Relaxed point defects in HfSi5N8 (Pnma)

Each is one defect in a periodic cell, named by the atoms that it adds and removes. Nearby atoms may have rearranged, and its site needn't be the most stable one. Unless it was free, the lattice is the bulk crystal's, which may come from another functional.

Hf in place of one N atom (Hf17N127Si80, charge -1), loosely relaxed in r2SCAN:
224
Lattice="7.7429 -5.9311 0 7.7429 5.9311 0 0 0 27.0735" pbc="T T T"
Si 9.905 -2.226 0.628
Si 9.905 3.71 0.628
Si 2.135 0.742 0.65
Si 9.918 0.742 0.665
N 5.827 -3.719 1.105
N 5.813 -0.767 1.099
N 2.973 -0.733 1.125
N 13.569 -0.732 1.105
N 2.973 2.217 1.125
N 5.814 2.247 1.098
N 10.712 -0.746 1.154
N 10.712 2.23 1.153
N 8.28 -5.189 1.324
N 8.285 -2.226 1.284
N 8.277 0.742 1.269
N 8.285 3.711 1.285
Si 7.436 -0.745 1.729
Si 7.436 2.229 1.729
Si 7.444 -3.705 1.751
Si 7.444 5.189 1.751
Si 4.414 -0.741 2.112
Si 12.162 -0.743 2.12
Si 4.415 2.226 2.112
Si 12.162 2.227 2.119
N 4.375 -2.221 3.063
N 12.118 -2.225 3.063
N 4.378 0.742 3.058
N 12.123 0.743 3.064
N 7.313 -3.701 3.471
N 7.32 -0.737 3.457
N 7.319 2.224 3.457
N 7.313 5.188 3.471
Si 7.36 -5.188 4.415
Si 7.36 -2.217 4.411
Si 7.362 0.744 4.406
Si 7.359 3.705 4.411
Si 4.384 -2.221 4.784
Si 12.127 -2.223 4.784
Si 4.386 0.743 4.78
Si 12.128 0.743 4.785
N 3.722 -0.738 5.423
N 11.467 -0.74 5.425
N 3.723 2.225 5.423
N 11.467 2.227 5.426
N 8.688 -5.187 5.462
N 5.983 -2.219 5.465
N 8.685 -2.22 5.461
N 5.985 0.744 5.463
N 8.687 0.744 5.459
N 13.726 0.744 5.469
N 5.983 3.707 5.466
N 8.685 3.708 5.461
Hf 9.621 -3.701 6.437
Hf 1.877 -0.742 6.437
Hf 9.621 -0.741 6.437
Hf 9.62 2.229 6.437
Hf 5.74 -3.702 7.102
Hf 5.741 -0.739 7.101
Hf 13.483 -0.741 7.102
Hf 5.741 2.228 7.101
N 7.583 -3.704 8.124
N 4.807 -2.22 8.087
N 9.845 -2.22 8.082
N 12.549 -2.223 8.087
N 7.583 -0.738 8.124
N 2.102 0.745 8.079
N 4.806 0.744 8.085
N 9.845 0.745 8.08
N 12.55 0.744 8.086
N 7.583 2.227 8.124
N 9.845 3.71 8.082
N 7.583 5.193 8.124
Si 8.246 -5.186 8.757
Si 8.246 -2.221 8.757
Si 8.246 0.745 8.757
Si 8.246 3.71 8.757
Si 3.479 -2.221 9.131
Si 11.222 -2.221 9.131
Si 3.478 0.745 9.129
Si 11.222 0.745 9.13
N 3.426 -0.738 10.081
N 11.17 -0.738 10.081
N 3.426 2.227 10.081
N 11.17 2.227 10.081
N 8.234 -5.187 10.484
N 8.234 -2.221 10.484
N 8.235 0.745 10.484
N 8.234 3.71 10.484
Si 8.264 -3.704 11.426
Si 8.264 -0.738 11.425
Si 8.264 2.227 11.425
Si 8.264 5.193 11.426
Si 3.548 -0.739 11.799
Si 11.292 -0.738 11.799
Si 3.548 2.227 11.799
Si 11.292 2.227 11.799
N 4.386 -2.221 12.25
N 12.129 -2.221 12.25
N 4.386 0.744 12.249
N 12.13 0.744 12.25
N 6.819 -3.704 12.405
N 6.82 -0.738 12.404
N 6.819 2.227 12.404
N 6.82 5.193 12.406
N 9.668 -3.706 12.451
N 1.925 -0.74 12.451
N 9.669 -0.74 12.45
N 9.669 2.226 12.45
Si 6.004 -2.221 12.899
Si 6.004 0.744 12.897
Si 13.747 0.744 12.9
Si 6.004 3.71 12.899
Si 9.48 -3.708 14.177
Si 1.737 -0.742 14.177
Si 9.481 -0.742 14.176
Si 9.481 2.224 14.176
N 5.816 -2.222 14.621
N 5.816 0.743 14.62
N 13.559 0.743 14.623
N 5.816 3.708 14.621
N 8.663 -5.19 14.672
N 8.664 -2.225 14.67
N 8.664 0.741 14.668
N 8.664 3.706 14.67
N 3.357 -0.743 14.815
N 11.1 -0.741 14.815
N 3.357 2.224 14.814
N 11.1 2.223 14.815
Si 4.193 -2.226 15.271
Si 11.936 -2.224 15.271
Si 4.193 0.741 15.269
Si 11.936 0.741 15.274
Si 7.218 -5.19 15.657
Si 7.218 -2.224 15.653
Si 7.219 0.741 15.651
Si 7.219 3.706 15.653
N 7.244 -3.705 16.597
N 7.248 -0.741 16.594
N 7.248 2.222 16.594
N 7.244 5.186 16.597
N 4.311 -2.229 16.985
N 12.055 -2.223 16.985
N 4.313 0.739 16.983
N 12.057 0.739 16.988
Si 4.247 -0.744 17.931
Si 11.99 -0.743 17.941
Si 4.248 2.223 17.931
Si 11.991 2.222 17.941
Si 7.206 -3.704 18.328
Si 7.213 -0.741 18.324
Si 7.213 2.22 18.324
Si 7.206 5.184 18.329
N 2.905 2.224 18.95
N 7.863 -5.191 18.955
N 5.611 -3.708 19
N 7.867 -2.22 18.97
N 2.905 -0.746 18.951
N 5.613 -0.747 18.987
N 10.644 -0.74 18.958
N 13.354 -0.745 19
N 7.866 0.74 18.977
N 5.613 2.226 18.988
N 10.644 2.216 18.957
N 7.867 3.7 18.97
Hf 1.968 0.74 19.941
Hf 9.73 -2.23 19.958
Hf 9.73 0.739 19.965
Hf 9.731 3.705 19.957
Hf 5.844 -2.193 20.645
Hf 5.818 0.737 20.637
Hf 13.586 0.738 20.641
Hf 5.843 3.673 20.645
N 6.763 -3.704 21.629
N 9.465 -3.72 21.573
N 3.974 -2.235 21.598
N 11.717 -2.221 21.598
N 1.722 -0.737 21.572
N 9.468 -0.745 21.604
N 14.506 -0.748 21.629
N 3.977 0.738 21.632
N 11.719 0.738 21.617
N 9.468 2.22 21.604
N 6.719 -0.726 21.746
N 6.72 2.204 21.742
Si 3.313 -0.759 22.253
Si 11.077 -0.743 22.274
Si 3.313 2.234 22.254
Si 11.077 2.218 22.274
Si 8.108 -3.717 22.649
Si 8.108 5.193 22.648
Si 8.122 -0.76 22.684
Si 8.121 2.236 22.683
N 8.18 -5.194 23.604
N 8.218 -2.254 23.607
N 8.183 0.739 23.646
N 8.218 3.73 23.606
N 3.39 -0.77 23.964
N 11.146 -0.735 23.998
N 3.389 2.246 23.965
N 11.146 2.211 23.998
Hf 5.647 0.734 24.488
Si 3.404 -2.237 24.958
Si 11.146 -2.218 24.958
Si 3.286 0.737 25.032
Si 11.171 0.738 24.953
Si 8.036 -5.193 25.321
Si 8.11 -2.247 25.322
Si 8.11 3.724 25.321
Si 8.187 0.739 25.402
N 7.249 -3.708 25.792
N 7.303 -0.752 25.754
N 7.305 2.229 25.755
N 7.249 5.184 25.792
N 12.596 0.738 25.94
N 4.802 -2.309 25.978
N 9.73 -2.242 25.977
N 12.545 -2.147 25.978
N 1.883 0.74 26.009
N 9.79 0.74 26.01
N 9.73 3.722 25.976
Si 5.583 -0.746 26.426
Si 5.585 2.221 26.425
Si 5.64 -3.724 26.451
Si 13.383 -0.732 26.451

Hf in place of one N atom (Hf17N127Si80, charge +2, atomic moments summing to 0.6 μB), loosely relaxed in r2SCAN:
224
Lattice="7.7429 -5.9311 0 7.7429 5.9311 0 0 0 27.0735" pbc="T T T"
Si 9.856 -2.19 0.626
Si 2.121 0.785 0.622
Si 9.859 0.762 0.63
Si 9.853 3.71 0.635
N 5.768 -3.703 1.051
N 10.668 -3.672 1.146
N 5.782 -0.719 1.082
N 10.671 -0.719 1.15
N 13.514 -0.721 1.097
N 5.778 2.224 1.124
N 10.669 2.24 1.149
N 2.879 -0.715 1.241
N 8.243 -2.187 1.294
N 8.247 0.775 1.299
N 8.243 3.731 1.309
N 8.289 -5.152 1.406
Si 7.367 -3.644 1.71
Si 7.409 -0.701 1.721
Si 7.382 5.206 1.699
Si 7.408 2.246 1.756
Si 4.409 -0.736 2.1
Si 12.107 -0.72 2.122
Si 12.129 2.225 2.095
Si 4.361 2.267 2.117
N 4.34 -2.216 3.045
N 12.116 -2.199 3.085
N 4.218 0.757 3.09
N 12.108 0.757 3.072
N 7.082 -3.588 3.402
N 7.243 -0.676 3.441
N 7.325 2.269 3.493
N 7.371 5.233 3.461
Hf 1.841 -0.231 3.954
Si 7.332 -5.009 4.398
Si 7.299 -2.155 4.368
Si 7.362 0.769 4.41
Si 7.416 3.742 4.445
Si 4.407 -2.242 4.761
Si 12.186 -2.184 4.811
Si 4.414 0.812 4.825
Si 12.137 0.759 4.795
N 8.666 -2.265 5.349
N 3.689 -0.729 5.267
N 8.922 3.954 5.3
N 8.694 0.735 5.447
N 11.467 2.236 5.441
N 5.968 -2.167 5.48
N 11.513 -0.72 5.452
N 5.997 0.752 5.481
N 13.754 0.789 5.492
N 3.792 2.291 5.498
N 6.064 3.74 5.497
Hf 9.532 -3.866 6.228
Hf 9.631 -0.831 6.419
Hf 9.579 2.213 6.414
Hf 2.254 -0.804 6.78
Hf 5.698 -3.686 7.127
Hf 5.838 -0.723 7.123
Hf 13.522 -0.717 7.141
Hf 5.692 2.242 7.133
N 7.593 -3.733 8.05
N 9.887 -2.298 7.994
N 4.716 -2.152 8.011
N 4.766 0.708 8.046
N 9.886 0.739 8.017
N 12.596 -2.189 8.129
N 7.654 -0.771 8.097
N 2.112 0.763 8.11
N 12.584 0.759 8.121
N 7.594 2.201 8.059
N 7.636 5.171 8.099
N 9.821 3.609 8.173
Si 8.303 -2.274 8.726
Si 8.289 0.731 8.741
Si 8.241 -5.198 8.763
Si 8.209 3.676 8.791
Si 11.22 -2.234 9.124
Si 11.228 0.729 9.139
Si 3.49 -2.248 9.196
Si 3.494 0.752 9.18
N 11.132 -0.753 10.064
N 3.436 -0.746 10.094
N 3.447 2.229 10.085
N 11.199 2.202 10.094
N 8.25 -2.249 10.445
N 8.223 -5.201 10.474
N 8.245 0.737 10.454
N 8.201 3.693 10.494
Si 8.261 -3.718 11.429
Si 8.265 -0.757 11.41
Si 8.256 2.208 11.44
Si 8.25 5.182 11.44
Si 11.285 -0.753 11.803
Si 3.544 -0.749 11.831
Si 3.551 2.221 11.821
Si 11.293 2.208 11.829
N 4.384 -2.234 12.25
N 12.13 -2.227 12.241
N 4.385 0.735 12.247
N 12.129 0.724 12.242
N 6.814 -3.714 12.391
N 9.666 -3.717 12.443
N 1.917 -0.752 12.448
N 6.816 -0.752 12.377
N 9.662 -0.754 12.437
N 6.812 2.211 12.4
N 9.665 2.212 12.446
N 6.812 5.183 12.405
Si 6.006 -2.232 12.901
Si 6.004 0.729 12.903
Si 13.744 0.733 12.905
Si 6.001 3.699 12.906
Si 9.477 -3.715 14.179
Si 1.732 -0.749 14.184
Si 9.477 -0.749 14.174
Si 9.477 2.217 14.182
N 5.814 -2.227 14.619
N 5.813 0.729 14.62
N 13.552 0.739 14.622
N 5.81 3.699 14.623
N 8.658 -5.197 14.659
N 8.659 -2.232 14.654
N 8.659 0.733 14.655
N 8.658 3.699 14.66
N 3.356 -0.748 14.811
N 11.096 -0.748 14.813
N 3.356 2.218 14.811
N 11.099 2.218 14.812
Si 4.191 -2.23 15.276
Si 11.929 -2.23 15.278
Si 4.19 0.735 15.276
Si 11.93 0.735 15.278
Si 7.217 -5.195 15.648
Si 7.22 -2.23 15.646
Si 7.219 0.733 15.647
Si 7.216 3.7 15.648
N 7.251 -3.712 16.586
N 7.253 -0.748 16.586
N 7.25 2.216 16.586
N 7.248 5.184 16.586
N 4.309 -2.229 16.994
N 12.05 -2.228 16.996
N 4.309 0.736 16.994
N 12.05 0.735 16.996
Si 4.264 -0.746 17.945
Si 12.005 -0.746 17.947
Si 4.263 2.219 17.943
Si 12.007 2.22 17.944
Si 7.242 -3.712 18.312
Si 7.241 -0.748 18.312
Si 7.241 2.218 18.312
Si 7.24 5.184 18.312
N 7.902 -5.196 18.951
N 5.642 -3.712 18.994
N 7.903 -2.23 18.952
N 2.938 -0.745 18.999
N 5.642 -0.746 18.996
N 10.681 -0.744 19
N 13.384 -0.747 18.997
N 7.902 0.735 18.952
N 2.938 2.221 18.997
N 5.641 2.219 18.994
N 10.683 2.222 18.997
N 7.902 3.702 18.95
Hf 9.744 -2.23 19.967
Hf 2 0.741 19.965
Hf 9.743 0.743 19.967
Hf 9.743 3.701 19.965
Hf 5.876 -2.23 20.631
Hf 5.877 0.743 20.63
Hf 13.618 0.74 20.631
Hf 5.875 3.698 20.631
N 6.808 -3.711 21.614
N 9.515 -3.71 21.618
N 1.771 -0.744 21.615
N 6.806 -0.744 21.613
N 9.514 -0.742 21.615
N 6.807 2.222 21.617
N 9.513 2.225 21.619
N 6.806 5.185 21.614
N 4.039 -2.223 21.67
N 11.78 -2.225 21.667
N 4.039 0.741 21.668
N 11.78 0.742 21.668
Si 3.37 -0.74 22.288
Si 11.113 -0.742 22.288
Si 3.372 2.224 22.289
Si 11.113 2.225 22.289
Si 8.133 -3.707 22.653
Si 8.133 -0.741 22.653
Si 8.133 2.224 22.658
Si 8.133 5.187 22.652
N 8.177 -5.192 23.614
N 8.176 -2.224 23.612
N 8.176 0.742 23.617
N 8.175 3.709 23.622
N 3.364 -0.733 24.026
N 11.112 -0.741 24.024
N 3.371 2.228 24.028
N 11.106 2.23 24.025
Si 3.331 -2.217 24.951
Si 11.081 -2.22 24.957
Si 3.337 0.748 24.954
Si 11.071 0.744 24.95
Si 8.047 -5.186 25.316
Si 8.054 -2.219 25.319
Si 8.05 0.748 25.325
Si 8.048 3.713 25.33
N 7.225 -3.705 25.802
N 7.219 -0.737 25.797
N 7.216 2.23 25.812
N 7.223 5.199 25.824
N 4.772 -2.213 25.947
N 12.517 0.743 25.94
N 9.673 -2.214 25.989
N 12.517 -2.221 25.969
N 1.926 0.747 25.998
N 4.767 0.748 25.971
N 9.671 0.751 25.992
N 9.674 3.727 26
Si 5.59 -3.703 26.398
Si 5.599 -0.735 26.411
Si 13.33 -0.733 26.425
Si 5.596 2.228 26.446

Hf in place of one N atom (Hf17N127Si80, charge +4, atomic moments summing to 0.7 μB), loosely relaxed in r2SCAN:
224
Lattice="7.7429 -5.9311 0 7.7429 5.9311 0 0 0 27.0735" pbc="T T T"
Si 9.893 -2.219 0.617
Si 9.895 0.73 0.617
Si 2.166 0.77 0.602
Si 9.917 3.666 0.592
N 5.831 -3.71 1.126
N 5.85 -0.744 1.078
N 13.511 -0.747 1.089
N 2.966 2.231 1.138
N 5.818 2.229 1.105
N 10.715 2.211 1.141
N 10.693 -0.743 1.151
N 8.299 -2.23 1.336
N 2.914 -0.754 1.278
N 8.298 0.746 1.338
N 8.347 -5.219 1.429
N 8.362 3.733 1.46
Si 7.468 -0.745 1.737
Si 7.359 5.2 1.654
Si 7.447 -3.69 1.781
Si 7.427 2.197 1.755
Si 4.502 -0.737 2.082
Si 12.113 -0.742 2.121
Si 4.4 2.247 2.099
Si 12.149 2.198 2.105
N 4.266 -2.204 3.071
N 12.12 -2.221 3.081
N 4.279 0.727 3.059
N 12.128 0.736 3.078
Hf 1.896 -0.893 3.444
N 7.376 5.185 3.448
N 7.302 -3.695 3.51
N 7.249 -0.743 3.465
N 7.21 2.196 3.476
Si 7.313 -2.203 4.423
Si 7.284 0.721 4.417
Si 7.269 3.66 4.4
Si 7.486 -5.146 4.502
Si 4.365 -2.232 4.805
Si 12.095 -2.223 4.8
Si 12.172 0.735 4.791
Si 4.338 0.766 4.792
N 3.46 -0.724 5.211
N 8.823 3.856 5.155
N 8.633 0.79 5.448
N 3.654 2.227 5.433
N 11.472 2.21 5.441
N 5.927 -2.159 5.483
N 8.636 -2.247 5.478
N 11.481 -0.728 5.461
N 5.906 0.702 5.484
N 13.791 0.743 5.492
N 5.972 3.69 5.492
Hf 9.578 -0.717 6.424
Hf 9.608 2.235 6.414
Hf 9.581 -3.654 6.52
Hf 1.813 -0.717 6.626
Hf 5.725 -3.689 7.13
Hf 13.442 -0.732 7.136
Hf 5.711 2.227 7.146
Hf 5.815 -0.731 7.181
N 9.863 -2.226 8.036
N 9.875 0.794 8.012
N 9.828 3.742 8.039
N 7.625 5.21 8.032
N 7.609 -3.679 8.075
N 4.777 -2.191 8.064
N 12.552 -2.224 8.115
N 7.653 -0.716 8.106
N 4.782 0.724 8.08
N 2.097 0.77 8.073
N 12.568 0.763 8.115
N 7.608 2.249 8.055
Si 8.218 -5.158 8.783
Si 8.262 -2.207 8.785
Si 8.28 0.78 8.767
Si 8.214 3.718 8.78
Si 3.478 -2.203 9.166
Si 11.22 -2.209 9.172
Si 3.482 0.758 9.181
Si 11.217 0.765 9.155
N 3.39 -0.727 10.076
N 11.125 -0.719 10.065
N 3.4 2.24 10.079
N 11.134 2.248 10.065
N 8.211 -5.175 10.469
N 8.235 -2.21 10.473
N 8.239 0.77 10.46
N 8.213 3.73 10.465
Si 8.25 -0.718 11.441
Si 8.245 2.243 11.446
Si 8.241 5.208 11.45
Si 8.245 -3.689 11.451
Si 3.527 -0.726 11.833
Si 11.271 -0.721 11.822
Si 3.53 2.241 11.834
Si 11.272 2.244 11.823
N 4.376 -2.207 12.22
N 12.117 -2.204 12.219
N 4.375 0.757 12.222
N 12.118 0.761 12.213
N 6.794 -3.689 12.383
N 9.649 -3.697 12.446
N 1.903 -0.728 12.443
N 6.796 -0.722 12.374
N 9.651 -0.724 12.442
N 14.534 -0.724 12.384
N 6.794 2.242 12.379
N 9.65 2.244 12.441
Si 5.989 -2.205 12.903
Si 5.988 0.758 12.903
Si 13.727 0.76 12.904
Si 5.985 3.724 12.905
Si 9.464 -3.698 14.191
Si 1.72 -0.732 14.191
Si 9.465 -0.731 14.188
Si 9.465 2.235 14.188
N 5.798 -2.21 14.612
N 8.644 -2.214 14.65
N 5.798 0.752 14.613
N 8.644 0.752 14.648
N 13.538 0.754 14.614
N 5.796 3.718 14.614
N 8.643 -5.18 14.652
N 8.643 3.716 14.651
N 3.347 -0.734 14.8
N 11.09 -0.734 14.802
N 3.348 2.232 14.801
N 11.09 2.232 14.801
Si 4.177 -2.216 15.28
Si 11.919 -2.216 15.282
Si 4.178 0.749 15.28
Si 11.918 0.749 15.282
Si 7.202 -5.181 15.646
Si 7.204 -2.215 15.646
Si 7.205 0.75 15.646
Si 7.203 3.715 15.646
N 7.236 -3.698 16.579
N 7.239 -0.733 16.579
N 7.237 2.232 16.58
N 7.236 5.197 16.579
N 4.298 -2.221 16.994
N 12.039 -2.221 16.995
N 4.298 0.744 16.994
N 12.04 0.744 16.995
Si 4.258 -0.739 17.948
Si 12 -0.739 17.949
Si 4.258 2.227 17.947
Si 12.001 2.227 17.947
Si 7.238 -3.703 18.307
Si 7.238 -0.738 18.307
Si 7.238 2.228 18.307
Si 7.237 5.193 18.307
N 7.899 -5.187 18.944
N 7.9 -2.221 18.947
N 7.899 0.745 18.947
N 7.899 3.711 18.945
N 5.639 -3.705 18.994
N 2.935 -0.742 19.003
N 5.64 -0.739 18.994
N 10.676 -0.742 19.004
N 13.381 -0.74 18.994
N 2.934 2.223 19.003
N 5.639 2.226 18.993
N 10.678 2.224 19.002
Hf 9.739 -2.227 19.966
Hf 1.995 0.742 19.963
Hf 9.739 0.743 19.966
Hf 9.738 3.705 19.964
Hf 5.89 -2.225 20.625
Hf 5.89 0.743 20.625
Hf 13.629 0.742 20.624
Hf 5.886 3.704 20.624
N 6.818 -3.708 21.615
N 9.526 -3.714 21.628
N 1.785 -0.745 21.628
N 6.819 -0.741 21.615
N 9.527 -0.744 21.627
N 6.819 2.226 21.614
N 9.527 2.225 21.628
N 6.818 5.189 21.612
N 4.055 -2.227 21.669
N 11.795 -2.228 21.671
N 4.056 0.738 21.67
N 11.796 0.739 21.67
Si 3.39 -0.745 22.277
Si 11.131 -0.744 22.281
Si 3.388 2.219 22.278
Si 11.131 2.222 22.278
Si 8.141 -3.71 22.65
Si 8.142 -0.744 22.65
Si 8.141 2.222 22.649
Si 8.141 5.187 22.646
N 8.178 -5.197 23.627
N 8.185 -2.231 23.621
N 8.184 0.742 23.621
N 8.177 3.709 23.626
N 3.408 -0.747 24.029
N 11.146 -0.744 24.03
N 3.399 2.217 24.028
N 11.146 2.223 24.028
Si 3.38 -2.23 24.939
Si 11.108 -2.229 24.941
Si 3.376 0.737 24.939
Si 11.111 0.739 24.944
Si 8.078 -5.195 25.321
Si 8.088 -2.23 25.318
Si 8.089 0.74 25.318
Si 8.076 3.704 25.318
N 7.27 -3.716 25.848
N 7.268 -0.745 25.816
N 7.271 2.225 25.851
N 7.272 5.185 25.884
N 4.801 -2.228 25.988
N 9.705 -2.229 25.992
N 12.55 -2.233 25.957
N 1.966 0.722 25.997
N 4.801 0.734 25.982
N 9.706 0.742 25.993
N 12.551 0.744 25.967
N 9.706 3.715 25.992
Si 5.638 -3.711 26.439
Si 5.646 -0.746 26.397
Si 13.349 -0.747 26.405
Si 5.631 2.221 26.425

Si in place of one N atom (Hf16N127Si81, charge +1), loosely relaxed in r2SCAN:
224
Lattice="7.7429 -5.9311 0 7.7429 5.9311 0 0 0 27.0735" pbc="T T T"
Si 9.89 0.741 0.645
Si 9.886 -2.268 0.661
Si 9.9 3.752 0.758
Si 2.144 0.71 1
N 5.801 -3.715 1.115
N 10.699 -0.759 1.113
N 5.846 -0.749 1.12
N 13.524 -0.747 1.115
N 5.838 2.222 1.113
N 10.705 2.244 1.121
N 8.271 -2.238 1.315
N 8.29 0.744 1.319
N 2.962 2.224 1.268
N 8.257 3.725 1.301
N 2.967 -0.787 1.413
N 8.227 -5.182 1.47
Si 7.401 -3.691 1.818
Si 7.466 -0.742 1.788
Si 7.451 2.222 1.785
Si 7.382 5.189 1.81
Si 12.121 -0.747 2.149
Si 4.495 -0.763 2.218
Si 4.455 2.23 2.174
Si 12.149 2.222 2.153
N 4.452 -2.259 3.119
N 12.136 -2.214 3.095
N 4.45 0.747 3.108
N 12.07 0.739 3.077
N 7.259 -3.683 3.519
N 7.297 -0.737 3.497
N 7.303 2.23 3.492
N 7.255 5.178 3.512
Si 7.333 -5.184 4.45
Si 7.342 -2.212 4.467
Si 7.354 0.747 4.451
Si 7.34 3.705 4.46
Si 4.39 -2.229 4.842
Si 12.121 -2.222 4.825
Si 4.393 0.746 4.836
Si 12.107 0.743 4.816
N 3.714 -0.739 5.438
N 11.453 -0.741 5.444
N 3.71 2.225 5.443
N 8.68 -5.184 5.459
N 5.981 -2.209 5.527
N 8.69 -2.216 5.473
N 5.989 0.747 5.51
N 8.696 0.748 5.465
N 13.703 0.746 5.493
N 11.454 2.226 5.454
N 5.971 3.7 5.507
N 8.684 3.714 5.472
Hf 9.604 -3.707 6.46
Hf 1.863 -0.73 6.456
Hf 9.611 -0.732 6.466
Hf 9.604 2.23 6.467
Hf 5.729 -3.707 7.147
Hf 13.472 -0.736 7.139
Hf 5.738 -0.731 7.157
Hf 5.734 2.23 7.15
N 7.584 -3.699 8.124
N 4.805 -2.22 8.119
N 9.842 -2.219 8.085
N 12.546 -2.216 8.117
N 7.589 -0.734 8.131
N 2.095 0.748 8.085
N 4.799 0.749 8.117
N 9.842 0.75 8.09
N 12.546 0.742 8.119
N 7.588 2.231 8.127
N 9.842 3.719 8.085
N 7.582 5.197 8.123
Si 8.239 -5.183 8.766
Si 8.244 -2.219 8.769
Si 8.245 0.75 8.772
Si 8.242 3.717 8.767
Si 3.464 -2.216 9.15
Si 11.207 -2.217 9.15
Si 3.461 0.749 9.149
Si 11.208 0.748 9.152
N 3.404 -0.734 10.088
N 11.148 -0.735 10.089
N 3.404 2.231 10.089
N 11.149 2.232 10.089
N 8.218 -5.184 10.485
N 8.219 -2.219 10.487
N 8.219 0.748 10.488
N 8.219 3.714 10.485
Si 8.246 -3.702 11.427
Si 8.247 -0.736 11.428
Si 8.247 2.231 11.427
Si 8.246 5.196 11.427
Si 3.526 -0.736 11.806
Si 11.269 -0.736 11.806
Si 3.526 2.229 11.806
Si 11.269 2.23 11.806
N 4.362 -2.218 12.252
N 12.105 -2.219 12.252
N 4.362 0.747 12.252
N 12.104 0.747 12.252
N 6.797 -3.702 12.394
N 9.648 -3.706 12.45
N 1.905 -0.739 12.45
N 6.797 -0.736 12.394
N 9.649 -0.74 12.45
N 6.797 2.23 12.395
N 9.649 2.228 12.45
N 6.797 5.195 12.394
Si 5.983 -2.219 12.884
Si 5.983 0.747 12.883
Si 13.725 0.746 12.884
Si 5.983 3.712 12.885
Si 9.461 -3.711 14.17
Si 1.718 -0.744 14.17
Si 9.461 -0.745 14.169
Si 9.461 2.221 14.17
N 5.794 -2.224 14.607
N 5.793 0.741 14.607
N 13.536 0.74 14.608
N 5.793 3.706 14.608
N 8.646 -5.194 14.66
N 8.647 -2.228 14.658
N 8.647 0.738 14.657
N 8.647 3.704 14.659
N 3.336 -0.747 14.813
N 11.078 -0.748 14.812
N 3.336 2.219 14.813
N 11.079 2.219 14.813
Si 4.173 -2.23 15.253
Si 11.916 -2.23 15.254
Si 4.173 0.736 15.253
Si 11.915 0.735 15.253
Si 7.198 -5.195 15.624
Si 7.2 -2.229 15.621
Si 7.2 0.738 15.62
Si 7.199 3.703 15.623
N 7.229 -3.711 16.563
N 7.235 -0.745 16.561
N 7.233 2.218 16.564
N 7.228 5.184 16.566
N 4.299 -2.236 16.976
N 12.042 -2.234 16.977
N 4.3 0.734 16.975
N 12.038 0.729 16.974
Si 4.255 -0.751 17.909
Si 11.992 -0.751 17.913
Si 4.253 2.214 17.914
Si 11.988 2.21 17.911
Si 7.228 -3.719 18.278
Si 7.236 -0.75 18.273
Si 7.233 2.218 18.277
Si 7.228 5.18 18.282
N 7.893 -5.199 18.917
N 7.889 -2.233 18.924
N 7.888 0.733 18.935
N 7.892 3.696 18.924
N 5.625 -3.724 18.959
N 2.926 -0.759 18.96
N 10.668 -0.751 18.974
N 13.369 -0.75 18.966
N 5.637 -0.744 18.957
N 2.922 2.221 18.964
N 5.635 2.213 18.965
N 10.659 2.196 18.965
Hf 9.737 -2.229 19.942
Hf 1.996 0.728 19.92
Hf 9.731 0.719 19.948
Hf 9.746 3.691 19.929
Hf 5.893 -2.229 20.552
Hf 5.928 0.73 20.584
Hf 13.605 0.732 20.586
Hf 5.871 3.69 20.574
N 6.821 -3.702 21.516
N 4.033 -2.278 21.538
N 4.054 0.735 21.55
N 6.827 5.163 21.517
N 9.529 -3.728 21.59
N 11.778 -2.222 21.605
N 1.802 -0.751 21.591
N 6.807 -0.759 21.603
N 9.516 -0.755 21.611
N 6.807 2.223 21.605
N 9.517 2.205 21.601
N 11.797 0.721 21.681
Si 3.436 -0.773 22.16
Si 3.401 2.211 22.21
Si 11.116 -0.762 22.284
Si 11.12 2.21 22.258
Si 8.118 -3.704 22.579
Si 8.133 -0.756 22.647
Si 8.139 2.211 22.638
Si 8.13 5.177 22.57
N 8.015 -5.193 23.472
N 8.192 -2.254 23.587
N 8.182 0.732 23.608
N 8.212 3.716 23.579
N 3.704 -0.808 23.854
N 3.546 2.211 23.938
N 11.127 -0.776 24.033
N 11.133 2.235 24.02
Si 3.748 0.693 24.761
Si 3.487 -2.189 24.892
Si 11.122 -2.289 24.952
Si 11.098 0.73 24.956
Si 7.777 -5.231 25.15
Si 8.086 -2.283 25.306
Si 8.093 0.733 25.323
Si 8.014 3.755 25.276
N 7.15 -3.717 25.734
N 7.04 5.138 25.683
N 7.324 -0.786 25.811
N 7.324 2.258 25.812
N 5.061 0.735 25.869
N 9.707 -2.398 25.985
N 12.502 -2.283 26.007
N 4.812 -2.209 25.997
Si 1.997 0.15 25.967
N 12.5 0.737 25.984
N 9.705 0.78 25.988
N 9.732 4.131 25.98
Si 5.585 -3.719 26.48
Si 5.722 -0.763 26.474
Si 13.263 -0.774 26.483
Si 5.698 2.235 26.468
